Relaxed crystal structures

ZnBe3Te4 (P63mc), relaxed in r2SCAN:
{"group": "P6_3mc", "cell": {"a": 8.138, "c": 6.713}, "sites": [["Zn", "2b", "1/3", "2/3", 0], ["Be", "6c", 0.8357, 0.1643, -0.004], ["Te", "2b", "1/3", "2/3", 0.3908], ["Te", "6c", 0.8402, 0.1598, 0.3633]]}

Be3ZnPo4 (P-43m), relaxed in r2SCAN:
{"group": "P-43m", "cell": {"a": 5.989}, "sites": [["Be", "3c", 0, 0.5, 0.5], ["Zn", "1a", 0, 0, 0], ["Po", "4e", 0.2594, 0.2594, 0.2594]]}
